Relaxed surfaces of Ag3F8 (P21/c)

Miller indices refer to the conventional cell with roughly a = 5.0 Å, b = 11.1 Å, c = 7.0 Å, beta = 128.9°. A slab's termination, or an adsorbate's site, needn't be the most stable one. Unless it was free, the lattice is the bulk crystal's, which may come from another functional.

A (11-1) slab (18 Ag and 48 F atoms, net moment 6 μB), relaxed in r2SCAN+rVV10:
66
Lattice="5.3985 0 0 -0.583 11.9671 0 0 0 28.8089" pbc="T T F"
F 0.603 3.059 7.212
F 3.392 3.579 7.534
Ag 5.012 4.492 7.916
F 1.256 5.541 8.131
F 4.029 6.047 8.632
F 1.634 0.664 9.047
F 4.264 1.342 9.058
Ag 2.629 2.286 9.567
F 1.217 8.063 9.783
Ag 2.328 5.879 9.863
F 3.763 8.841 9.873
F 1.047 3.295 9.967
F 3.635 3.802 10.183
Ag 4.791 11.962 10.159
Ag 2.13 9.596 10.463
F 0.433 10.392 11.029
F 3.024 11.242 11.011
F 0.634 5.791 11.155
F 3.392 6.366 11.581
F 1.349 1.26 11.717
F 4.134 1.743 11.908
Ag -0.333 7.297 11.949
Ag 0.31 2.737 12.385
F 1.263 8.224 12.513
F 1.957 3.745 12.652
F 4.06 8.762 12.694
F 4.704 4.235 13.128
F 1.738 10.821 13.471
F 4.374 11.543 13.461
Ag 3.301 0.45 14.031
F 1.676 6.087 14.217
F 1.716 1.454 14.443
Ag 2.991 4.038 14.404
F 4.266 6.621 14.366
Ag 0 10.021 14.404
F 4.306 1.988 14.592
Ag 2.68 7.625 14.778
F 1.024 8.499 15.348
F 3.66 9.221 15.338
F 1.277 3.841 15.681
F 1.338 11.28 16.115
F 4.024 4.33 16.157
F 4.136 11.818 16.296
Ag 0.273 5.338 16.424
Ag 0.916 0.778 16.86
F 1.847 6.332 16.9
F 4.632 6.815 17.092
F 2.59 1.709 17.228
F -0.051 2.284 17.654
F 2.375 8.801 17.798
F -0.433 9.651 17.78
Ag 3.268 10.446 18.346
F 2.346 4.273 18.626
Ag 0.608 8.081 18.65
F 4.935 4.78 18.842
Ag 3.654 2.197 18.946
F 1.636 11.201 18.936
F 4.765 0.012 19.026
Ag 3.352 5.79 19.242
F 1.718 6.734 19.751
F 4.347 7.411 19.762
F 1.952 2.028 20.176
F 4.725 2.534 20.678
Ag 0.97 3.583 20.893
F 2.589 4.497 21.275
F -0.02 5.016 21.597

A (10-1) slab (18 Ag and 48 F atoms, net moment 6 μB), relaxed in r2SCAN+rVV10:
66
Lattice="5.3985 0 0 0 10.951 0 0 0 29.4413" pbc="T T F"
F 3.611 3.436 7.103
F 4.294 0.785 7.22
F 1.018 2.816 7.342
Ag 2.65 1.852 7.38
F 1.69 0.132 7.622
Ag 5.374 0.073 8.83
F 1.922 4.52 9.56
F 4.126 2.352 9.692
Ag 0.296 3.461 9.719
F 1.349 1.848 9.785
F 4.665 5.119 9.763
F 4.302 8.035 9.912
F 3.608 10.716 9.914
F 1.741 7.348 10.109
Ag 2.687 9.01 10.098
F 0.998 9.97 10.299
Ag 2.982 5.473 11.039
F 4.964 1.029 12.042
F 1.721 3.149 12.122
F 4.314 3.687 12.063
Ag 3.303 2.056 12.172
F 2.33 0.368 12.324
F 1.266 5.844 12.284
Ag 0.284 7.524 12.419
F 4.016 6.514 12.487
F 1.875 8.6 12.534
F 4.664 9.153 12.506
Ag 0.592 0.018 13.52
F 2.534 4.511 14.431
F 1.868 1.857 14.501
F 4.671 2.424 14.537
Ag 0.869 3.495 14.571
F 5.286 5.179 14.692
F 4.269 10.654 14.749
F 2.289 7.333 14.94
F 4.884 7.9 14.904
Ag 3.288 8.971 14.871
F 1.623 9.986 15.011
Ag 3.564 5.494 15.922
F 2.282 3.125 16.907
F 4.891 3.678 16.936
F 0.14 1.038 16.954
Ag 3.873 2.049 17.023
F 1.826 5.843 17.118
F 2.891 0.368 17.158
Ag 0.854 7.532 17.27
F 2.435 8.624 17.319
F 4.591 6.504 17.399
F 5.242 9.162 17.379
Ag 1.174 10.949 18.402
F 3.159 4.495 19.142
F 2.416 1.872 19.332
Ag 1.47 3.534 19.344
F 5.253 2.56 19.529
F 0.549 5.241 19.527
F 2.808 7.323 19.656
F 0.031 7.827 19.749
Ag 3.861 8.937 19.722
F 4.89 10.594 19.679
F 2.234 9.996 19.881
Ag 4.181 5.549 20.611
F 2.467 5.607 21.819
Ag 1.506 7.327 22.061
F 3.139 8.291 22.099
F 5.262 6.261 22.222
F 0.546 8.912 22.339

A (100) slab (24 Ag and 64 F atoms, net moment 8 μB), relaxed in r2SCAN+rVV10:
88
Lattice="6.8174 0 0 0 10.951 0 0 0 29.9585" pbc="T T F"
F 6.3 6.82 7.178
F 2.891 9.607 7.178
F 3.446 7.039 7.819
F 0.037 9.388 7.819
Ag 0.666 7.6 8.409
Ag 4.075 8.827 8.409
F 5.032 2.514 8.798
F 1.623 2.962 8.798
F 1.315 5.79 8.902
F 4.724 10.637 8.902
Ag 6.764 0.056 9.162
Ag 3.356 5.419 9.162
F 2.018 0.311 9.423
F 5.427 5.165 9.423
F 5.267 7.954 9.627
F 1.858 8.472 9.627
Ag 2.743 2.025 10.031
Ag 6.151 3.451 10.031
F 6.816 1.691 10.578
F 3.407 3.785 10.578
F 3.204 6.551 11.126
F 6.613 9.876 11.126
F 3.99 1.114 11.214
F 0.581 4.361 11.214
F 0.285 7.251 11.557
F 3.693 9.176 11.557
Ag 4.429 7.517 12.223
Ag 1.02 8.909 12.223
F 2.128 2.432 12.778
F 5.537 3.043 12.778
F 5.171 5.778 12.781
F 1.762 10.649 12.781
Ag 3.809 0.037 13.036
Ag 0.401 5.439 13.036
F 5.863 0.328 13.369
F 2.454 5.147 13.369
F 2.145 7.88 13.394
F 5.553 8.547 13.394
Ag 6.62 2.015 13.996
Ag 3.211 3.46 13.996
F 3.965 1.809 14.63
F 0.556 3.666 14.63
F 0.171 6.491 14.843
F 3.579 9.936 14.843
F 1.043 1.015 15.116
F 4.452 4.46 15.116
F 4.066 7.285 15.328
F 0.657 9.142 15.328
Ag 1.411 7.491 15.963
Ag 4.82 8.936 15.963
F 5.886 2.404 16.565
F 2.478 3.071 16.565
F 2.168 5.804 16.59
F 5.577 10.623 16.59
Ag 4.222 5.512 16.923
Ag 0.813 10.914 16.923
F 2.86 0.302 17.178
F 6.269 5.173 17.178
F 5.903 7.908 17.18
F 2.494 8.519 17.18
Ag 3.602 2.042 17.735
Ag 0.193 3.434 17.735
F 0.929 1.775 18.401
F 4.338 3.7 18.401
F 4.041 6.59 18.745
F 0.633 9.837 18.745
F 4.827 1.075 18.832
F 1.418 4.4 18.832
F 1.215 7.166 19.381
F 4.624 9.26 19.381
Ag 5.288 7.5 19.928
Ag 1.88 8.926 19.928
F 2.764 2.479 20.331
F 6.173 2.997 20.331
F 6.013 5.786 20.536
F 2.604 10.64 20.536
Ag 1.266 5.532 20.797
Ag 4.675 10.895 20.797
F 6.716 0.314 21.056
F 3.307 5.161 21.056
F 2.999 7.989 21.16
F 6.408 8.437 21.16
Ag 0.548 2.124 21.549
Ag 3.956 3.351 21.549
F 4.585 1.563 22.139
F 1.176 3.912 22.139
F 1.731 1.344 22.78
F 5.14 4.131 22.78

A (10-2) slab (24 Ag and 64 F atoms, net moment 8 μB), relaxed in r2SCAN+rVV10:
88
Lattice="7.6855 0 0 0 10.951 0 0 0 27.7479" pbc="T T F"
F 4.342 7.943 7.148
F 0.5 8.484 7.148
F 7.354 5.863 7.41
F 3.511 10.564 7.41
Ag 6.849 7.531 8.123
Ag 3.006 8.896 8.123
F 6.029 1.132 8.161
F 2.187 4.343 8.161
F 1.24 1.731 8.444
F 5.082 3.744 8.444
Ag 3.843 5.478 8.725
Ag 0 10.949 8.725
F 2.454 7.125 8.783
F 6.297 9.302 8.783
F 5.52 6.582 9.248
F 1.678 9.845 9.248
Ag 4.668 2.014 9.274
Ag 0.826 3.461 9.274
F 4.188 0.312 10.083
F 0.346 5.164 10.083
F 7.146 2.528 10.241
F 3.303 2.948 10.241
F 0.004 7.854 10.641
F 3.846 8.572 10.641
F 3.267 5.818 10.974
F 7.11 10.608 10.974
F 1.761 0.973 11.595
F 5.604 4.502 11.595
Ag 2.588 7.489 11.625
Ag 6.43 8.937 11.625
F 5.027 1.874 12.025
F 1.185 3.601 12.025
Ag 7.333 5.49 12.135
Ag 3.491 10.937 12.135
F 5.695 7.283 12.272
F 1.853 9.143 12.272
Ag 0.521 1.956 12.758
Ag 4.364 3.52 12.758
F 1.348 6.471 12.753
F 5.19 9.955 12.753
F 7.588 0.285 13.553
F 3.746 5.19 13.553
F 3.082 2.451 13.709
F 6.925 3.025 13.709
F 3.527 7.926 14.039
F 7.369 8.5 14.039
F 6.706 5.761 14.195
F 2.863 10.666 14.195
F 5.261 0.996 14.995
F 1.419 4.48 14.995
Ag 6.088 7.431 14.99
Ag 2.245 8.995 14.99
F 0.914 1.808 15.475
F 4.756 3.668 15.475
Ag 6.961 0.014 15.612
Ag 3.118 5.461 15.612
F 1.582 7.35 15.723
F 5.424 9.077 15.723
Ag 4.021 2.014 16.123
Ag 0.179 3.462 16.123
F 4.848 6.449 16.153
F 1.005 9.978 16.153
F 3.342 0.343 16.774
F 7.185 5.132 16.774
F 6.605 2.379 17.107
F 2.763 3.097 17.107
F 7.149 8.003 17.507
F 3.306 8.423 17.507
F 2.421 5.787 17.665
F 6.263 10.639 17.665
F 1.089 1.106 18.5
F 4.932 4.369 18.5
Ag 1.941 7.49 18.474
Ag 5.783 8.937 18.474
Ag 2.766 0.002 19.023
F 4.155 1.649 18.965
F 0.312 3.826 18.965
Ag 6.609 5.473 19.023
F 5.369 7.207 19.304
F 1.527 9.22 19.304
Ag 7.446 2.055 19.625
Ag 3.603 3.42 19.625
F 0.58 6.608 19.587
F 4.422 9.819 19.587
F 6.94 0.387 20.338
F 3.098 5.088 20.338
F 2.267 2.467 20.6
F 6.109 3.008 20.6

A (010) slab (12 Ag and 32 F atoms, net moment 2 μB), relaxed in r2SCAN+rVV10 with the first 22 atoms held:
44
Lattice="4.8609 0 0 0.6475 5.3595 0 0 0 35.4752" pbc="T T F"
F 1.124 1.176 12.675
Ag 3.836 2.852 12.861
F 1.482 3.954 13.24
F 3.589 1.275 13.936
Ag 1.082 0.172 14.315
F 3.878 3.855 14.501
F 1.154 1.844 15.328
F 1.748 4.546 16.002
Ag 2.754 2.68 16.326
F 3.76 0.813 16.65
F 4.354 3.515 17.324
F 1.631 1.504 18.151
Ag 4.427 5.188 18.337
F 1.919 4.085 18.716
F 4.026 1.405 19.411
Ag 1.673 2.508 19.79
F 4.385 4.184 19.976
F 1.6 0.835 20.803
F 1.653 3.493 21.477
Ag 0 0 21.801
F 3.855 1.866 22.126
F 3.908 4.524 22.8
F 2.056 1.177 6.999
F 1.827 3.953 7.241
Ag 3.432 4.909 7.768
F 4.312 0.504 8.401
F 4.101 3.273 8.486
Ag 1.549 2.371 8.678
F 1.679 0.704 9.875
F 1.38 3.519 10.35
Ag 0.662 5.347 10.898
F 3.854 1.847 11.184
F 3.865 4.502 11.811
F 1.063 1.08 23.71
Ag 3.808 2.853 23.812
F 1.441 3.871 24.238
F 3.522 1.283 24.87
Ag 1.004 0.071 25.339
F 3.821 3.879 25.43
F 0.988 1.765 26.36
F 1.609 4.382 27.01
Ag 2.539 2.606 27.279
F 3.251 0.901 27.606
F 3.94 3.403 28.227

A (010) slab (12 Ag and 32 F atoms, net moment 4 μB), relaxed in r2SCAN+rVV10:
44
Lattice="4.8609 0 0 0.6475 5.3595 0 0 0 35.6065" pbc="T T F"
F 4.271 1.729 6.636
F 4.615 4.271 7.541
Ag 0.577 2.587 7.818
F 1.426 0.88 8.29
F 1.685 3.474 9.163
Ag 0.712 5.328 9.565
F 3.87 1.812 9.914
F 3.983 4.46 10.576
F 1.17 1.146 11.397
Ag 3.873 2.806 11.606
F 1.541 3.924 11.965
F 3.627 1.232 12.683
Ag 1.13 0.141 13.039
F 3.934 3.812 13.242
F 1.199 1.811 14.055
F 1.793 4.514 14.724
Ag 2.794 2.65 15.063
F 3.802 0.787 15.395
F 4.39 3.49 16.066
F 1.669 1.478 16.888
Ag 4.466 5.16 17.08
F 1.958 4.056 17.452
F 4.065 1.376 18.155
Ag 1.711 2.48 18.527
F 4.423 4.157 18.719
F 1.636 0.81 19.54
F 1.695 3.467 20.211
Ag 0.687 5.329 20.544
F 3.899 1.835 20.882
F 3.953 4.49 21.552
F 1.18 1.133 22.365
Ag 3.884 2.821 22.568
F 1.52 3.912 22.923
F 3.648 1.245 23.641
Ag 1.119 0.126 24.001
F 3.924 3.826 24.21
F 1.229 1.781 25.031
F 1.764 4.491 25.692
Ag 2.819 2.648 26.042
F 3.792 0.794 26.444
F 4.18 3.559 27.316
Ag 3.331 5.267 27.788
F 1.861 1.591 28.066
F 2.165 4.409 28.97

A (10-1) slab (18 Ag and 48 F atoms, net moment 2 μB), relaxed in r2SCAN+rVV10:
66
Lattice="5.3985 0 0 0 10.951 0 0 0 29.4413" pbc="T T F"
F 4.788 5.001 7.193
F 1.691 7.269 7.239
F 2.038 4.332 7.483
F 4.368 7.665 7.568
Ag 0.419 3.993 8.401
Ag 3.009 6.691 8.425
F 4.201 3.722 9.474
F 4.989 0.895 9.591
F 1.571 5.948 9.682
Ag 3.25 1.922 9.806
F 1.426 2.988 9.759
F 4.267 6.246 9.906
F 2.281 0.164 9.983
Ag 0.38 7.493 9.991
F 1.895 8.619 10.075
F 4.628 8.999 10.125
Ag 0.573 10.876 11.113
F 2.57 4.438 12.049
F 1.907 1.8 12.118
F 4.685 2.385 12.08
Ag 0.9 3.428 12.219
F 5.328 5.121 12.261
F 4.262 10.582 12.346
F 2.273 7.249 12.483
F 4.87 7.799 12.483
Ag 3.279 8.897 12.463
F 1.614 9.899 12.627
Ag 3.592 5.467 13.51
F 0.142 0.992 14.44
F 2.256 3.039 14.533
F 4.856 3.632 14.484
Ag 3.864 1.987 14.577
F 2.902 0.299 14.73
F 1.838 5.774 14.712
Ag 0.876 7.463 14.865
F 2.483 8.515 14.908
F 4.598 6.467 15.001
F 5.282 9.108 14.957
Ag 1.147 10.943 15.932
F 3.126 4.424 16.814
F 2.467 1.773 16.959
F 5.268 2.323 16.959
Ag 1.461 3.421 16.978
F 0.477 5.106 17.095
Ag 3.839 8.903 17.222
F 4.81 10.597 17.18
F 2.833 7.275 17.323
F 0.054 7.861 17.361
F 2.17 9.914 17.392
Ag 4.166 5.401 18.329
F 0.111 3.524 19.316
F 2.844 3.143 19.366
F 0.473 0.77 19.535
Ag 4.36 2.017 19.451
F 2.459 5.64 19.458
Ag 1.489 7.397 19.636
F 3.314 8.464 19.682
F 3.169 0.473 19.76
F 5.149 6.37 19.85
F 0.539 9.197 19.967
Ag 1.73 1.216 21.017
Ag 4.321 9.468 21.04
F 0.372 2.19 21.873
F 2.702 9.807 21.959
F 3.049 1.793 22.202
F 5.351 10.477 22.248

A (11-1) slab (30 Ag and 80 F atoms, net moment 10 μB), relaxed in r2SCAN+rVV10 with the first 42 atoms held:
110
Lattice="5.3985 0 0 -0.583 11.9671 0 0 0 37.6409" pbc="T T F"
F 4.286 6.627 14.456
F 4.293 1.974 14.56
Ag 2.69 7.633 14.838
F 1.021 8.507 15.364
F 3.666 9.231 15.392
F 1.259 3.841 15.654
F 1.302 11.298 16.032
F 4.012 4.351 16.169
F 4.104 11.806 16.281
Ag 0.283 5.329 16.46
Ag 0.883 0.8 16.765
F 1.878 6.29 16.944
F 2.552 1.778 17.056
F 4.68 6.798 17.193
F -0.093 2.288 17.571
F 2.315 8.865 17.833
F -0.438 9.589 17.861
Ag 3.291 10.464 18.387
F 2.272 4.155 18.665
Ag 3.574 2.091 18.82
Ag 0.583 8.075 18.82
F 1.696 11.469 18.769
F 4.869 4.681 18.872
F 4.876 0.028 18.976
Ag 3.273 5.687 19.254
F 1.604 6.561 19.78
F 4.249 7.285 19.808
F 1.842 1.895 20.07
F 1.885 9.352 20.448
F 4.595 2.405 20.585
F 4.687 9.86 20.697
Ag 0.866 3.383 20.876
Ag 0.883 10.821 21.181
F 2.461 4.344 21.36
F 2.552 11.799 21.472
F -0.136 4.852 21.609
F 0.49 0.342 21.987
F 2.898 6.919 22.249
F 0.145 7.643 22.277
Ag 3.874 8.517 22.803
F 2.855 2.209 23.081
F 2.279 9.523 23.185
F 0.611 3.105 7.204
F 3.401 3.621 7.537
Ag 5.021 4.528 7.932
F 1.267 5.573 8.157
F 4.042 6.072 8.674
F 1.623 0.688 9.019
F 4.257 1.356 9.034
Ag 2.625 2.302 9.55
F 1.193 8.054 9.814
Ag 2.333 5.887 9.898
F 3.743 8.791 9.92
F 1.046 3.314 9.958
Ag 5.368 0.013 10.138
F 3.635 3.808 10.184
Ag 2.118 9.588 10.473
F 0.419 10.405 11.006
F 3.022 11.241 10.986
F 0.632 5.784 11.183
F 3.387 6.334 11.634
F 1.354 1.275 11.686
F 4.146 1.748 11.887
Ag -0.342 7.279 11.986
Ag 0.316 2.746 12.376
F 1.248 8.224 12.531
F 1.964 3.754 12.652
F 4.045 8.738 12.737
F 4.711 4.235 13.138
F 1.728 10.809 13.428
F 4.367 11.525 13.446
Ag 3.288 0.44 13.986
F 1.693 6.1 14.254
F 1.701 1.456 14.376
Ag 2.994 4.045 14.409
Ag -0.006 10.004 14.39
Ag 4.154 0.138 23.232
F 0.048 2.727 23.265
Ag 1.172 6.146 23.251
F 4.871 10.05 23.387
Ag 3.859 3.743 23.655
F 2.197 4.626 24.195
F 4.836 5.341 24.213
F 1.853 11.915 24.503
F 2.519 7.412 24.904
F 5.183 0.429 24.989
F -0.082 7.926 25.11
Ag 1.433 1.437 25.265
Ag 1.508 8.871 25.655
F 3.002 2.435 25.754
F 0.395 2.908 25.954
F 3.177 9.816 26.007
F 0.534 10.366 26.457
F 0.747 5.745 26.635
F 3.542 4.909 26.655
Ag 4.447 6.562 27.168
F 3.512 0.375 27.457
Ag 1.78 4.17 27.503
F 0.703 0.869 27.683
F 2.821 7.359 27.721
Ag 4.231 10.263 27.743
F -0.027 8.096 27.827
Ag 4.522 1.881 28.091
F 2.891 2.827 28.607
F 0.126 3.495 28.622
F 2.523 10.078 28.966
F -0.101 10.577 29.483
Ag 1.543 11.622 29.709
F 3.747 0.562 30.104
F 1.138 1.078 30.437

A (10-2) slab (36 Ag and 96 F atoms, net moment 12 μB), relaxed in r2SCAN+rVV10 with the first 44 atoms held:
132
Lattice="7.6855 0 0 0 10.951 0 0 0 34.5275" pbc="T T F"
F 3.507 7.866 13.98
F 7.349 8.561 13.98
F 6.746 5.8 14.218
F 2.903 10.627 14.218
Ag 6.073 7.486 14.938
Ag 2.23 8.94 14.938
F 5.238 0.998 15.052
F 1.396 4.477 15.052
F 0.907 1.825 15.51
F 4.75 3.65 15.51
Ag 6.968 0 15.569
Ag 3.125 5.475 15.569
F 1.5 7.301 15.628
F 5.343 9.126 15.628
F 4.855 6.474 16.086
F 1.012 9.953 16.086
Ag 4.02 2.011 16.2
Ag 0.177 3.465 16.2
F 3.347 0.324 16.92
F 7.19 5.151 16.92
F 6.586 2.39 17.158
F 2.744 3.085 17.158
F 6.991 7.866 17.369
F 3.148 8.561 17.369
F 2.544 5.8 17.608
F 6.387 10.627 17.608
Ag 1.871 7.486 18.328
Ag 5.714 8.94 18.328
F 1.037 0.998 18.442
F 4.88 4.477 18.442
F 4.391 1.825 18.9
F 0.549 3.65 18.9
Ag 2.766 0 18.959
Ag 6.609 5.475 18.959
F 4.984 7.301 19.018
F 1.141 9.126 19.018
F 0.653 6.474 19.476
F 4.496 9.953 19.476
Ag 7.504 2.011 19.59
Ag 3.661 3.465 19.59
F 6.831 0.324 20.309
F 2.988 5.151 20.309
F 2.385 2.39 20.548
F 6.227 3.085 20.548
F 4.369 7.945 7.118
F 0.526 8.481 7.118
F 7.388 5.86 7.395
F 3.545 10.567 7.395
Ag 6.875 7.531 8.094
Ag 3.032 8.896 8.094
F 6.052 1.137 8.167
F 2.209 4.338 8.167
F 1.269 1.733 8.456
F 5.111 3.743 8.456
Ag 3.868 5.479 8.71
F 2.474 7.123 8.744
F 6.316 9.304 8.744
Ag 0.025 10.948 8.71
F 5.544 6.586 9.222
F 1.702 9.841 9.222
Ag 4.691 2.014 9.284
Ag 0.848 3.462 9.284
F 4.199 0.314 10.086
F 0.356 5.162 10.086
F 7.173 2.531 10.259
F 3.33 2.944 10.259
F 0.022 7.865 10.601
F 3.865 8.561 10.601
F 3.271 5.818 10.952
F 7.114 10.609 10.952
F 1.773 0.995 11.617
F 5.616 4.481 11.617
Ag 2.593 7.495 11.587
Ag 6.436 8.931 11.587
F 5.058 1.845 12.052
F 1.216 3.63 12.052
Ag 7.34 5.486 12.144
Ag 3.497 10.94 12.144
F 5.714 7.267 12.23
F 1.871 9.159 12.23
F 1.346 6.493 12.725
F 5.189 9.934 12.725
Ag 0.535 1.987 12.776
Ag 4.378 3.488 12.776
F 7.578 0.314 13.544
F 3.735 5.161 13.544
F 3.096 2.424 13.733
F 6.939 3.051 13.733
F 2.795 7.9 20.794
F 6.638 8.527 20.794
F 5.999 5.79 20.984
F 2.156 10.637 20.984
F 4.545 1.017 21.802
F 0.703 4.458 21.802
Ag 5.356 7.463 21.752
Ag 1.513 8.964 21.752
F 0.178 1.792 22.297
F 4.02 3.683 22.297
Ag 6.237 0.011 22.384
Ag 2.394 5.465 22.384
F 0.833 7.321 22.475
F 4.676 9.106 22.475
Ag 3.298 2.019 22.941
Ag 7.141 3.456 22.941
F 4.118 6.47 22.911
F 0.276 9.956 22.911
F 2.62 0.342 23.575
F 6.463 5.133 23.575
F 5.869 2.39 23.926
F 2.027 3.085 23.926
F 6.404 8.007 24.268
F 2.561 8.42 24.268
F 1.693 5.789 24.442
F 5.535 10.637 24.442
Ag 1.2 7.489 25.244
Ag 5.043 8.937 25.244
F 0.347 1.11 25.306
F 4.19 4.365 25.306
Ag 2.024 0.003 25.817
F 3.418 1.647 25.783
F 7.261 3.828 25.783
Ag 5.867 5.472 25.817
F 4.623 7.208 26.072
F 0.78 9.218 26.072
Ag 6.702 2.055 26.433
Ag 2.859 3.42 26.433
F 7.525 6.613 26.361
F 3.682 9.814 26.361
F 6.189 0.384 27.133
F 2.346 5.091 27.133
F 1.522 2.47 27.409
F 5.365 3.006 27.409
